Relaxed structures from a DFT study of gaseous Zn(CH2tBu)Cl; name: chloro(neopentyl)zinc

They can include metastable forms and fragments. An ion may have rearranged or come apart. Learned potentials proposed many of the starting structures.

The neutral form of Zn(CH2tBu)Cl (5 C, 1 Cl, 11 H and 1 Zn atoms, singlet), relaxed in ωB97X-D3(BJ):
18
pbc="F F F"
Zn -1.782 1.37 -1.317
C -0.457 0.232 1.423
C 0.266 -0.105 0.111
C 1.764 -0.304 0.397
C -0.313 -1.405 -0.469
C 0.084 1.046 -0.9
H -1.547 0.336 1.267
H -0.087 1.18 1.847
H -0.309 -0.558 2.177
H 2.311 -0.551 -0.528
H 1.927 -1.123 1.117
H 2.208 0.613 0.818
H -1.4 -1.317 -0.646
H 0.165 -1.658 -1.429
H -0.162 -2.252 0.219
H 0.626 0.821 -1.836
H 0.527 1.976 -0.502
Cl -3.821 1.7 -1.749

The cation of Zn(CH2tBu)Cl (5 C, 1 Cl, 11 H and 1 Zn atoms, charge +1, doublet), relaxed in ωB97X-D3(BJ):
18
pbc="F F F"
Zn 1.222 0.715 -1.816
C -0.08 1.359 0.599
C -0.201 -0.109 0.149
C 1.076 -0.905 0.477
C -1.43 -0.776 0.869
C -0.599 -0.234 -1.297
H 0.077 1.412 1.686
H 0.795 1.882 0.155
H -0.981 1.939 0.349
H 1.257 -0.904 1.561
H 1.005 -1.949 0.138
H 1.995 -0.464 0.031
H -1.546 -1.83 0.581
H -1.215 -0.723 1.949
H -2.363 -0.232 0.666
H -0.538 -1.219 -1.784
H -1.378 0.433 -1.696
Cl 2.904 1.606 -2.615

The anion of Zn(CH2tBu)Cl (5 C, 1 Cl, 11 H and 1 Zn atoms, charge -1, doublet), relaxed in ωB97X-D3(BJ):
18
pbc="F F F"
Zn -1.529 1.766 -1.693
C -0.549 0.354 1.323
C 0.246 -0.063 0.076
C 1.685 -0.416 0.502
C -0.405 -1.312 -0.54
C 0.253 1.086 -0.951
H -1.596 0.568 1.061
H -0.113 1.264 1.773
H -0.539 -0.441 2.091
H 2.285 -0.726 -0.371
H 1.704 -1.242 1.239
H 2.182 0.458 0.957
H -1.452 -1.106 -0.815
H 0.136 -1.621 -1.452
H -0.393 -2.162 0.167
H 0.865 0.793 -1.828
H 0.766 1.967 -0.514
Cl -3.546 0.833 -1.023
